Relaxed crystal structures

Y2O2S (Pnma), relaxed in r2SCAN:
{"group": "Pnma", "cell": {"a": 9.154, "b": 3.704, "c": 9.659}, "sites": [["Y", "4c", 0.4985, 0.25, 0.6573], ["Y", "4c", 0.3409, 0.25, 0.0332], ["O", "4c", 0.0472, 0.25, 0.6088], ["O", "4c", 0.0962, 0.25, 0.0585], ["S", "4c", 0.2591, 0.25, 0.324]]}
